Relaxed structures: CaTc on amorphous HfO2

The learned potential PET-MAD made the oxide and the electrode by melting and quenching. DFT then relaxed the atoms toward forces of 0.1 eV/Å.

A periodic stack of oxide and electrode (Ca21Hf42O84Tc21), relaxed in r2SCAN:
168
Lattice="10.5 0 0 0 10.5 0 0 0 24.633" pbc="T T T"
O 3.802 3.64 0.131
O 6.034 4.936 0.077
Hf 7.993 5.516 0.133
O 6.762 0.822 0.154
Hf 2.717 1.908 0.331
O 1.248 5.798 0.361
Hf 6.107 2.9 0.865
O 8.099 3.514 0.894
Hf 5.178 10.269 0.903
O 3.932 8.648 1
Hf 5.435 6.894 1.107
O 1.193 8.411 1.132
O 9.19 8.264 1.265
O 6.574 8.764 1.327
O 9.497 5.531 1.432
O 3.515 6.217 1.369
O 1.757 0.566 1.521
O 4.454 1.624 1.538
Hf 10.204 3.621 1.57
Hf 10.394 10.046 1.717
O 1.761 3.091 1.839
O 7.162 6.238 2.099
Hf 0.258 6.904 2.237
O 5.324 4.224 2.331
Hf 3.329 4.419 2.255
O 10.024 1.788 2.482
O 8.449 10.151 2.737
O 6.735 2.111 2.813
O 5.149 10.155 2.907
Hf 7.663 8.167 3.076
O 5.154 7.507 3.182
Hf 3.587 8.781 3.186
O 0.518 4.962 3.255
Hf 1.613 1.467 3.485
O 1.906 7.516 3.527
O 0.569 10.103 3.629
Hf 6.862 4.585 3.658
Hf 8.378 1.351 3.811
O 3.313 2.723 3.824
O 9.603 7.686 3.756
Hf 4.999 1.39 4.03
O 3.373 5.232 4.026
O 3.052 0.156 4.113
O 8.609 3.585 4.096
O 6.972 6.16 4.785
O 7.034 8.782 4.834
O 0.57 2.362 4.989
O 5.653 3.677 4.975
Hf 10.384 4.254 5.04
O 6.818 1.153 5.204
O 3.731 8.339 5.245
Hf 2.49 6.604 5.286
Hf 0.03 9.023 5.344
O 9.219 0.203 5.437
Hf 3.723 3.838 5.649
Hf 5.662 7.45 5.678
O 1.735 4.716 5.931
O 4.131 1.768 6.053
Hf 3.767 10.286 6.221
O 4.21 5.94 6.264
O 0.998 7.439 6.301
O 1.452 10.072 6.34
O 9.482 5.354 6.446
Hf 7.517 10.127 6.546
O 8.951 8.484 6.762
O 5.481 9.368 6.815
Ca 6.735 2.809 6.893
Ca 0.067 1.29 7.151
O 6.444 6.908 7.495
Hf 8.445 6.678 7.57
Ca 0.791 5.346 7.978
Ca 1.634 8.727 8.39
Ca 4.577 5.702 8.517
Tc 8.042 0.858 8.99
Tc 8.94 9.045 9.042
Ca 5.742 9.07 9.143
Tc 8.938 3.055 9.415
Ca 5.43 2.161 10.049
Ca 1.843 3.03 10.107
Tc 9.911 7.094 10.165
Tc 2.204 6.316 10.507
Tc 10.266 10.289 10.593
Tc 9.905 4.81 10.848
Ca 7.096 5.992 11.081
Tc 7.372 0.374 11.361
Tc 9.822 2.109 11.386
Tc 3.838 7.765 11.491
Tc 0.996 8.427 11.495
Tc 8.522 8.775 11.924
Tc 5.936 9.071 12.016
Ca 2.782 0.079 12.172
Tc 7.656 2.836 12.185
Tc 1.104 5.999 12.581
Ca 4.024 4.673 12.734
Tc 9.013 4.584 13.145
Tc 10.089 0.103 13.2
Tc 9.238 6.886 13.238
Tc 2.754 7.476 13.585
Ca 1.006 2.905 13.84
Tc 0.541 8.583 13.948
Ca 5.715 0.85 13.978
Tc 8.612 1.762 14.056
Ca 6.081 7.37 14.313
Ca 6.758 3.967 15.287
Ca 0.654 6.205 15.768
Ca 8.742 9.432 15.786
Ca 2.043 10.137 16.028
Ca 3.099 3.08 17.077
Ca 9.427 3.185 17.077
O 7.298 4.147 17.527
O 9.89 5.559 17.636
O 7.754 8.155 17.593
Hf 7.833 6.114 17.832
O 2.509 0.791 18.082
O 4.724 2.372 18.487
Ca 4.095 6.963 18.477
O 4.958 9.305 18.576
O 1.591 3.365 18.847
O 6.103 6.071 18.865
O 9.758 2.026 18.984
Hf 5.716 4.04 19.071
Hf 6.94 9.233 19.066
Hf 4.324 0.561 19.293
Hf 1.166 1.462 19.403
Hf 0.261 6.091 19.421
O 6.533 0.716 19.499
O 8.776 10.085 19.477
O 8.707 6.022 19.838
O 2.313 6.144 19.959
Hf 8.292 1.551 20.227
O 7.305 3.367 20.255
Hf 2.795 4.12 20.349
O 0.327 7.91 20.386
O 2.604 9.801 20.382
O 2.551 1.961 20.766
O 7.299 8.379 20.85
O 4.748 4.042 20.975
O 4.402 7.584 21.014
O 0.22 4.877 21.053
Hf 9.408 9.117 21.13
Hf 2.424 7.894 21.18
O 0.081 0.393 21.336
O 4.726 0.599 21.329
Hf 8.436 4.721 21.359
O 9.218 2.819 21.816
O 8.023 0.586 22.114
O 6.654 5.567 22.076
Hf 2.859 0.325 22.156
Hf 5.987 7.509 22.252
O 2.685 4.379 22.478
O 1.574 6.821 22.717
Hf 6.109 0.883 22.756
Hf 4.744 4.538 23.01
O 9.125 8.55 22.959
O 2.628 8.988 22.951
Hf 10.052 1.493 23.06
Hf 0.817 5.004 23.121
O 9.223 5.323 23.179
O 1.583 1.351 23.345
O 5.907 2.804 23.325
O 6.098 9.367 23.322
O 4.463 6.68 23.611
O 4.078 0.679 23.853
O 7.093 7.224 24.141
O 0.162 3.218 24.258
Hf 8.011 9.196 24.433
Hf 2.5 7.423 24.495
O 9.527 0.258 24.593

A periodic stack of oxide and electrode (Ca21Hf42O84Tc21), relaxed in r2SCAN:
168
Lattice="10.5 0 0 0 10.5 0 0 0 24.3833" pbc="T T T"
O 5.651 3.324 0.179
O 3.397 7.232 0.291
O 9.504 7.039 0.365
O 7.04 5.377 0.477
Hf 4.866 5.395 0.57
O 8.053 9.31 0.658
Hf 7.499 7.371 0.875
Hf 1.298 7.009 0.975
Hf 3.907 2.522 1.135
Hf 7.963 3.579 1.071
O 5.154 0.586 1.288
O 0.045 0.216 1.472
O 1.89 3.049 1.469
O 2.594 9.927 1.516
Hf 4.274 8.77 1.688
O 7.413 1.653 1.84
O 5.654 7.014 1.946
O 4.357 4.311 2.214
O 9.555 2.967 2.266
O 0.694 5.469 2.281
O 0.499 8.063 2.611
O 3.05 7.386 2.696
O 8.195 7.05 2.781
Hf 9.277 0.985 2.905
O 7.381 4.435 2.989
O 4.024 1.958 3.123
Hf 0.822 3.505 3.151
Hf 1.311 9.951 3.211
O 7.635 10.209 3.231
Hf 5.928 0.896 3.255
O 4.829 9.598 3.432
O 0.972 1.507 3.561
Hf 10.042 6.623 3.683
Hf 6.574 6.245 3.784
O 10.004 9.922 4.175
Hf 4.205 3.612 4.327
O 2.305 4.382 4.448
O 6.101 2.63 4.481
O 9.886 4.579 4.504
O 4.739 5.585 4.513
Hf 2.949 6.697 4.511
O 2.419 9.18 4.695
O 9.042 1.852 4.794
Hf 7.989 3.617 4.805
Hf 8.014 9.241 4.944
O 6.377 7.936 4.994
O 1.076 6.722 5.122
O 9.155 7.615 5.208
O 6.197 0.157 5.323
O 7.225 5.324 5.493
Hf 4.427 9.425 5.468
O 3.751 0.718 6.034
O 3.883 7.56 6.085
Ca 0.481 8.726 6.181
O 4.158 3.196 6.429
Ca 0.715 4.908 6.386
O 8.662 10.08 6.625
Hf 5.663 1.707 6.663
O 7.639 2.665 6.764
Ca 5.844 6.535 6.822
Hf 9.601 1.383 6.889
O 0.856 0.254 7.016
O 0.644 2.823 7.08
Hf 2.373 1.606 7.252
Ca 7.442 9.756 8.513
Ca 7.791 3.556 8.871
Ca 4.022 3.992 8.924
Tc 4.913 0.5 9.066
Tc 0.903 10.393 9.155
Ca 3.416 8.333 9.32
Ca 0.567 3.304 9.634
Ca 10.203 7.594 9.729
Tc 2.794 1.208 9.958
Tc 9.496 0.857 10.056
Ca 6.979 7.082 11.029
Tc 5.707 9.9 11.055
Ca 5.983 2.308 11.319
Tc 8.857 4.875 11.676
Tc 1.542 9.231 11.747
Tc 8.011 10.435 11.736
Tc 0.748 0.884 11.905
Tc 8.988 2.62 12.005
Tc 3.572 0.073 12.096
Ca 1.138 5.802 12.115
Tc 9.848 8.666 12.629
Ca 2.923 2.895 12.897
Ca 4.242 7.831 13.09
Tc 5.514 0.134 13.621
Tc 7.227 9.031 13.687
Tc 7.69 1.462 13.764
Ca 6.565 4.846 13.802
Tc 0.065 2.17 13.986
Tc 9.416 4.76 14.045
Tc 8.738 7.052 14.048
Tc 9.486 10.381 14.399
Tc 1.07 4.008 14.915
Ca 2.051 0.018 15.065
Ca 1.125 7.019 15.061
Ca 4.806 2.656 16.021
Tc 9.387 8.864 16.118
Ca 6.278 8.591 16.464
Ca 9.153 5.51 16.984
Ca 10.113 1.916 17.18
O 1.856 6.651 17.225
O 4.302 4.553 17.367
O 2.05 10.268 17.37
Hf 2.33 4.74 17.534
O 4.612 1.53 17.91
Hf 1.018 8.48 17.998
O 9.594 7.462 18.113
O 1.75 2.582 18.34
O 5.315 7.347 18.293
Hf 5.753 5.32 18.506
O 6.399 9.833 18.555
O 8.312 1.049 18.658
O 6.705 3.405 18.668
O 9.882 3.841 18.672
Hf 8.643 9.53 18.736
Hf 2.901 0.913 18.755
Hf 6.337 1.384 19.118
O 7.735 5.634 19.47
Hf 4.924 8.864 19.562
O 2.905 9.233 19.584
O 0.085 9.584 19.628
O 2.456 4.732 19.739
O 1.062 7.267 19.769
Hf 8.369 3.699 20.042
Hf 9.56 6.763 20.075
O 4.71 0.494 20.241
Hf 1.01 3.32 20.186
O 7.969 8.108 20.204
O 5.128 5.495 20.372
O 2.194 1.516 20.638
O 7.15 2.13 20.914
O 9.807 2.335 20.871
O 10.016 4.92 21.004
Hf 1.401 8.69 21.111
Hf 6.866 6.582 21.321
O 5.464 8.239 21.326
Hf 3.416 5.058 21.571
O 4.439 3.151 21.757
O 2.776 7.054 21.779
O 10.226 7.59 21.943
Hf 3.707 1.163 21.995
O 1.8 3.789 22.045
O 7.503 4.561 21.976
Hf 9.362 1.325 22.474
O 2.982 9.691 22.473
O 0.216 10.217 22.479
Hf 6.267 2.998 22.564
O 8.135 10.244 22.739
O 5.551 1.012 22.9
Hf 9.346 5.762 22.932
O 5.069 6.064 22.902
Hf 4.171 8.001 22.905
O 7.79 7.282 23.075
Hf 9.418 8.759 23.43
O 0.307 1.897 23.718
O 7.846 2.112 23.737
O 0.931 5.744 23.771
O 2.935 1.528 23.903
Hf 1.24 3.772 24.006
O 3.295 4.363 24.124
O 9.496 4.131 24.193
O 0.89 8.658 24.225
Hf 1.364 0.166 24.319
Hf 6.771 0.284 24.378
O 5.509 8.855 24.354

A periodic stack of oxide and electrode (Ca21Hf42O84Tc21), relaxed in r2SCAN:
168
Lattice="10.5 0 0 0 10.5 0 0 0 25.2764" pbc="T T T"
Hf 3.838 9.201 0.18
Hf 9.243 9.216 0.169
Hf 6.231 6.881 0.346
O 2.38 0.14 0.768
O 5.265 3.116 1.012
O 2.197 5.382 1.021
O 7.479 8.57 0.999
O 10.417 7.777 1.071
O 4.885 0.265 1.167
O 2.488 7.922 1.177
O 7.295 0.906 1.336
O 7.5 5.434 1.343
O 2.671 2.678 1.446
O 10.061 4.943 1.548
O 4.835 5.575 1.518
O 0.16 2.201 1.673
O 4.976 8.171 1.696
O 9.74 10.036 1.962
Hf 1.236 3.943 2.236
Hf 6.356 9.779 2.435
Hf 3.184 0.982 2.49
Hf 8.933 1.438 2.47
Hf 6.112 4.149 2.525
Hf 3.325 6.591 2.526
O 7.954 3.274 2.812
Hf 0.448 8.596 2.891
O 1.776 10.193 3.198
Hf 8.918 5.288 3.265
O 2.678 4.777 3.475
O 4.756 0.211 3.63
O 6.935 5.689 3.737
O 7.75 0.252 3.772
O 9.62 7.118 3.827
O 1.927 7.499 3.837
O 0.041 4.129 3.881
O 5.138 3.426 4.118
O 2.438 1.956 4.248
O 9.97 1.505 4.294
O 4.297 6.782 4.278
O 6.282 8.673 4.278
O 10.328 9.41 4.764
Hf 1.366 0.381 5.098
Hf 3.1 3.779 5.254
Hf 6.106 6.651 5.262
Hf 5.062 9.812 5.409
Hf 8.661 0.401 5.596
Hf 10.087 3.208 5.585
Hf 2.878 7.455 5.691
O 2.94 9.656 5.682
Hf 9.625 7.642 5.848
Hf 6.135 2.784 5.874
O 8.193 2.369 6.185
O 6.33 0.582 6.296
O 1.385 3.581 6.281
O 6.059 4.864 6.266
O 3.145 5.55 6.428
O 7.747 7.016 6.384
O 1.016 7.402 6.531
O 4.915 8.036 6.479
O 0.071 0.902 6.596
O 4.252 2.764 6.566
O 8.805 9.306 6.865
Ca 7.992 4.93 7.499
Ca 1.164 5.408 7.745
Ca 6.992 8.388 8.105
Ca 4.652 4.533 8.173
Ca 10.271 10.135 8.489
Ca 6.844 1.475 8.865
Ca 3.311 1.428 10.334
Tc 7.341 9.522 11.026
Tc 5.661 3.307 11.147
Ca 7.766 5.956 11.092
Ca 9.614 2.196 11.206
Ca 4.429 8.439 11.378
Ca 2.586 4.949 11.456
Tc 6.128 0.982 11.777
Ca 0.327 8.905 11.933
Tc 4.229 3.051 12.881
Tc 8.354 0.073 12.98
Tc 1.934 1.223 13.014
Tc 7.128 8.161 13.08
Tc 5.335 5.698 13.188
Tc 4.627 0.562 13.683
Tc 2.884 6.888 13.832
Tc 10.277 0.833 14
Ca 7.126 2.955 13.968
Tc 2.545 9.581 14.116
Tc 7.488 6.189 14.219
Ca 0.273 4.013 14.311
Tc 4.837 8.121 14.401
Tc 3.184 4.582 14.681
Tc 6.678 10.201 14.684
Tc 2.795 2.176 15.026
Ca 9.796 8.404 15.239
Tc 5.222 5.801 15.596
Tc 1.34 0.348 15.829
Tc 6.645 8.115 16.008
Ca 4.428 10.338 16.641
Ca 2.524 7.026 16.861
Ca 8.664 0.778 17.03
Ca 5.037 3.17 17.005
Ca 8.068 4.965 17.331
Tc 5.534 6.671 17.784
Ca 1.497 3.493 17.95
O 0.869 7.968 18.258
Hf 1.368 9.941 18.324
O 5.406 1.305 18.526
O 3.456 9.893 18.786
O 3.683 3.403 18.876
O 1.682 1.505 18.966
O 8.106 0.779 19.238
O 7.49 3.543 19.245
O 9.172 5.763 19.213
O 2.029 5.608 19.253
Hf 5.011 8.659 19.438
Hf 3.625 1.448 19.493
O 10.28 3.083 19.503
Hf 4.01 5.257 19.63
O 10.444 10.326 19.734
Hf 7.389 6.855 19.823
Hf 0.531 6.835 19.876
O 6.993 8.8 19.868
Hf 6.665 1.861 20.076
O 5.337 6.817 20.238
Hf 8.933 4.132 20.548
Hf 8.62 9.875 20.644
Hf 0.534 1.643 20.714
O 9.288 7.846 20.743
O 2.484 0.572 21.124
O 4.733 1.815 21.121
O 1.618 8.024 21.102
O 6.882 0.303 21.396
O 4.877 4.551 21.368
O 1.999 3.045 21.639
O 10.488 5.578 21.588
O 7.665 5.654 21.628
O 4.453 9.106 21.607
O 7.443 2.953 21.828
O 9.586 0.62 21.953
O 9.959 3.064 22.029
Hf 2.534 9.316 22.179
Hf 3.365 1.883 22.689
Hf 6.193 4.413 22.704
Hf 9.098 7.016 22.722
O 7.804 8.609 22.715
Hf 6.088 9.662 22.84
Hf 0.969 4.264 23.001
O 1.878 0.599 23.449
Hf 8.839 1.871 23.388
O 4.911 2.972 23.728
O 2.393 5.55 23.803
O 4.568 0.347 23.868
O 7.24 0.588 23.941
O 10.293 8.232 23.886
O 2.585 8.41 23.989
O 10.294 5.705 24.114
O 2.391 3.018 24.226
O 5.295 5.482 24.304
O 7.84 6.317 24.273
O 10.292 3.15 24.43
O 5.427 8.352 24.396
O 7.599 3.263 24.494
O 9.846 0.586 24.764
Hf 1.345 7.031 24.889
Hf 5.916 1.568 25.111
Hf 1.189 1.531 25.168
Hf 3.807 4.36 25.153
Hf 8.846 4.74 25.218
